Relaxed structures from a DFT study of an interstitial N2 molecule in amorphous In-Ga-Zn oxide (In:Ga:Zn = 1:3:2)

They can include metastable forms and reference structures, such as a clean host or a free molecule. Learned potentials proposed many of the starting structures, and made any amorphous part.

A periodic cell (Ga36In12N2O96Zn24), relaxed in r2SCAN:
170
Lattice="12.8947 0 0 0 12.8947 0 0 0 12.8947" pbc="T T T"
O 11.587 0.154 0.118
O 9.438 10.636 0.083
Ga 10.58 4.431 0.227
O 6.649 10.09 0.18
O 9.625 2.825 0.297
O 11.215 8.352 0.294
O 6.289 6.894 0.474
O 3.258 7.37 0.642
Zn 3.459 3.201 0.73
O 6.97 2.88 0.801
Ga 0.682 4.903 0.835
O 6.053 12.64 0.846
O 12.177 3.707 0.924
In 5.096 8.504 0.994
O 4.075 10.323 1.121
O 0.871 9.69 1.222
Zn 2.26 11.159 1.179
In 6.677 4.97 1.393
Ga 7.549 11.401 1.419
Ga 6.079 1.402 1.546
O 10.257 5.692 1.536
Ga 10.057 9.596 1.529
O 8.869 12.873 1.513
O 0.301 6.564 1.56
O 2.197 4.347 1.672
Ga 11.467 7.07 1.698
Zn 1.798 7.917 1.72
Ga 10.676 12.525 1.663
O 0.856 1.518 1.927
Zn 8.822 1.946 2.059
O 4.41 2.029 2.108
O 11.251 10.867 2.17
O 8.413 9.837 2.376
In 12.143 2.549 2.837
O 5.064 4.656 2.769
Zn 4.619 11.427 2.78
O 2.867 12.22 2.769
Zn 2.459 1.192 2.928
O 10.932 8.349 2.891
O 7.874 5.379 3.044
O 4.958 7.846 3.026
O 7.145 1.512 3.077
O 6.478 11.357 3.086
O 11.189 0.604 3.151
Ga 9.647 4.984 3.194
O 9.997 3.143 3.296
In 12.69 9.803 3.254
Ga 1.882 4.367 3.464
Ga 4.495 6.185 3.626
O 1.458 8.561 3.557
Ga 4.621 3.065 3.667
O 0.079 4.336 3.699
O 2.688 5.942 3.96
Ga 7.681 10.285 4.042
O 2.78 2.893 4.092
O 0.652 11.542 4.107
O 10.779 5.926 4.299
Ga 12.395 0.039 4.452
Ga 7.334 0.411 4.509
O 8.562 11.912 4.512
Zn 4.55 8.897 4.573
O 0.067 1.729 4.698
O 4.022 10.726 4.662
Zn 7.205 5.691 4.843
Ga 2.385 11.581 4.848
Ga 1.824 7.361 4.865
In 10.444 7.867 5.03
O 5.443 2.484 5.139
O 11.626 9.653 5.171
Ga 12.236 5.048 5.274
O 5.335 5.94 5.266
O 8.946 9.417 5.272
Zn 9.511 2.847 5.382
O 6.391 9.463 5.449
O 2.686 0.398 5.505
O 8.283 4.345 5.749
O 0.403 6.623 5.712
In 10.037 11.152 5.705
O 8.133 1.513 5.844
O 8.316 6.966 5.794
O 3.367 7.886 5.772
O 6.071 12.656 5.783
O 11.748 12.242 6.08
In 1.433 2.157 6.158
O 10.87 4.032 6.203
Zn 5.256 10.949 6.228
Zn 6.859 3.179 6.254
In 4.413 1.132 6.416
Ga 7.688 8.525 6.413
Zn 12.825 10.389 6.481
O 1.8 10.57 6.454
O 0.476 4.091 6.584
Ga 4.331 6.589 6.701
Zn 9.463 5.565 6.837
O 10.814 7.088 6.956
O 3.163 2.639 7.103
Zn 1.146 5.743 7.402
In 7.381 0.217 7.491
O 3.093 5.522 7.514
O 9.252 11.839 7.54
Ga 11.847 3.194 7.6
O 0.06 1.655 7.722
Zn 11.336 0.265 7.762
O 10.377 1.942 7.941
O 4.296 10.855 7.889
O 6.308 3.883 7.95
O 5.545 7.078 7.993
Ga 2.652 10.046 7.995
O 8.328 8.874 8.122
O 5.455 1.052 8.167
O 12.396 9.51 8.202
Ga 11.888 7.696 8.299
Ga 3.174 3.918 8.366
Zn 6.764 5.603 8.584
O 6.818 11.337 8.598
O 2.98 8.375 8.655
Ga 8.502 10.649 8.739
O 8.713 5.934 8.781
O 0.406 6.675 8.881
O 7.772 1.536 9
Ga 6.137 2.473 9.149
O 11.647 4.282 9.065
O 12.083 12.304 9.342
Ga 8.97 7.686 9.417
Ga 9.453 1.888 9.505
O 1.741 3.624 9.475
Ga 4.57 7.721 9.515
Ga 5.294 10.735 9.46
Zn 0.35 1.061 9.572
O 1.796 10.712 9.582
Ga 12.836 10.66 9.589
O 4.339 3.364 9.728
O 10.753 7.644 9.774
O 2.191 0.634 9.864
Zn 10.044 4.944 9.89
Zn 1.718 7.611 9.982
O 5.533 9.089 10.212
O 9.187 10.445 10.359
O 6.081 5.915 10.462
Zn 2.807 2.31 10.569
O 9.28 3.338 10.633
In 0.154 4.265 10.588
O 3.409 6.683 10.578
Ga 2.596 12.002 10.737
O 9.993 0.674 10.76
O 4.406 11.63 10.852
O 6.484 3.032 10.966
Ga 5.214 4.376 11.019
O 8.255 7.839 11.114
O 12.694 2.171 11.232
N 7.18 12.517 11.224
O 12.2 10.472 11.321
Zn 11.632 7.219 11.428
In 10.528 11.708 11.431
O 0.538 7.987 11.488
N 7.553 0.568 11.625
O 11.23 5.296 11.608
Ga 7.196 6.552 11.802
Zn 8.099 9.667 11.833
Zn 10.91 1.782 12.043
Ga 8.01 3.237 12.047
O 1.392 5.202 12.056
Ga 3.078 6.063 12.268
O 2.651 2.03 12.415
O 1.785 12.045 12.408
O 4.354 4.68 12.594
O 8.031 5.06 12.556
Ga 12.837 9.324 12.583
Zn 5.124 11.316 12.607
In 0.851 1.028 12.814

A periodic cell (Ga36In12N2O96Zn24), relaxed in HSE06:
170
Lattice="12.8947 0 0 0 12.8947 0 0 0 12.8947" pbc="T T T"
O 11.583 0.14 0.127
O 9.451 10.62 0.09
Ga 10.594 4.427 0.236
O 6.652 10.082 0.195
O 9.634 2.832 0.292
O 11.211 8.356 0.295
O 6.283 6.887 0.484
O 3.253 7.369 0.628
Zn 3.459 3.205 0.725
O 6.987 2.881 0.814
Ga 0.683 4.905 0.834
O 12.183 3.709 0.934
O 6.062 12.64 0.85
In 5.084 8.486 1.004
O 4.076 10.305 1.122
O 0.858 9.692 1.209
Zn 2.262 11.15 1.178
In 6.704 4.974 1.406
Ga 7.539 11.395 1.433
O 10.268 5.689 1.538
O 0.291 6.561 1.55
Ga 10.061 9.6 1.546
O 8.872 12.858 1.522
Ga 6.091 1.399 1.55
O 2.188 4.34 1.669
Ga 11.464 7.077 1.687
Zn 1.779 7.918 1.695
Ga 10.678 12.519 1.67
O 0.855 1.516 1.914
Zn 8.825 1.942 2.056
O 4.428 2.037 2.099
O 11.254 10.866 2.187
O 8.419 9.84 2.384
In 12.157 2.543 2.835
O 5.087 4.66 2.768
Zn 4.608 11.402 2.787
O 2.865 12.218 2.774
Zn 2.454 1.188 2.925
O 10.938 8.346 2.889
O 7.894 5.389 3.039
O 4.95 7.84 3.028
O 11.202 0.61 3.144
O 7.153 1.498 3.081
O 6.47 11.333 3.083
Ga 9.661 4.986 3.195
O 10.007 3.147 3.295
In 12.693 9.804 3.257
Ga 1.883 4.356 3.459
O 1.437 8.546 3.543
Ga 4.496 6.18 3.624
Ga 4.631 3.067 3.654
O 0.084 4.317 3.707
O 2.692 5.93 3.945
Ga 7.681 10.288 4.044
O 2.796 2.892 4.074
O 0.655 11.535 4.117
O 10.778 5.929 4.309
Ga 12.399 0.033 4.442
Ga 7.343 0.42 4.526
O 8.554 11.911 4.522
Zn 4.563 8.885 4.59
O 0.102 1.71 4.681
O 4.013 10.713 4.667
Zn 7.214 5.707 4.836
Ga 1.823 7.347 4.841
Ga 2.388 11.588 4.859
In 10.454 7.875 5.023
O 5.444 2.498 5.135
O 11.621 9.662 5.163
Ga 12.238 5.042 5.272
O 5.336 5.941 5.26
O 8.955 9.418 5.266
Zn 9.507 2.865 5.38
O 2.699 0.398 5.52
O 6.403 9.469 5.457
O 8.28 4.355 5.738
O 0.409 6.607 5.69
In 10.025 11.153 5.711
O 8.313 6.978 5.795
O 3.364 7.857 5.754
O 6.071 12.667 5.784
O 8.136 1.516 5.857
O 11.723 12.251 6.059
In 1.426 2.153 6.161
O 10.871 4.042 6.216
Zn 5.255 10.96 6.222
Zn 6.866 3.182 6.259
In 4.417 1.157 6.405
Ga 7.707 8.539 6.413
Zn 12.819 10.398 6.475
O 1.794 10.586 6.461
O 0.471 4.086 6.584
Ga 4.322 6.567 6.695
Zn 9.462 5.583 6.828
O 10.809 7.119 6.946
O 3.149 2.638 7.099
Zn 1.141 5.752 7.39
In 7.372 0.212 7.494
O 3.085 5.504 7.509
O 9.222 11.818 7.53
Ga 11.851 3.209 7.612
Zn 11.361 0.287 7.743
O 0.064 1.67 7.716
O 4.294 10.861 7.888
O 10.391 1.95 7.966
O 6.347 3.88 7.965
O 5.514 7.056 8.001
Ga 2.646 10.07 7.999
O 5.465 1.076 8.142
O 8.317 8.874 8.132
O 12.377 9.538 8.2
Ga 11.873 7.727 8.293
Ga 3.16 3.907 8.37
Zn 6.762 5.609 8.601
O 2.965 8.396 8.641
O 6.809 11.345 8.61
Ga 8.486 10.648 8.748
O 8.722 5.934 8.786
O 0.398 6.719 8.842
O 7.775 1.512 9.007
Ga 6.155 2.473 9.15
O 11.671 4.282 9.086
O 12.109 12.321 9.31
Ga 8.965 7.681 9.422
Ga 9.451 1.865 9.515
O 1.748 3.616 9.498
Ga 4.541 7.738 9.493
Ga 5.284 10.739 9.459
Zn 0.374 1.055 9.562
O 1.788 10.719 9.588
Ga 12.829 10.678 9.586
O 4.348 3.363 9.715
O 10.746 7.663 9.77
O 2.207 0.626 9.871
Zn 10.049 4.922 9.893
Zn 1.703 7.621 9.969
O 5.514 9.09 10.191
O 9.165 10.463 10.369
O 6.084 5.899 10.476
Zn 2.834 2.295 10.572
O 9.271 3.322 10.632
In 0.159 4.221 10.614
O 3.395 6.708 10.571
Ga 2.599 11.997 10.745
O 10.004 0.653 10.763
O 4.403 11.618 10.861
O 6.482 3.023 10.974
Ga 5.216 4.365 11.015
O 8.241 7.831 11.113
O 12.701 2.154 11.248
N 7.165 12.552 11.231
O 12.19 10.492 11.315
Zn 11.635 7.208 11.414
O 0.523 8.005 11.479
In 10.508 11.696 11.454
N 7.546 0.588 11.64
O 11.234 5.285 11.616
Ga 7.183 6.55 11.81
Zn 8.103 9.656 11.848
Zn 10.909 1.758 12.051
Ga 8.011 3.244 12.05
O 1.377 5.208 12.053
Ga 3.07 6.068 12.248
O 2.648 2.029 12.417
O 1.791 12.054 12.413
O 4.325 4.678 12.563
O 8.018 5.061 12.563
Ga 12.817 9.332 12.574
Zn 5.131 11.306 12.618
In 0.862 1.026 12.814
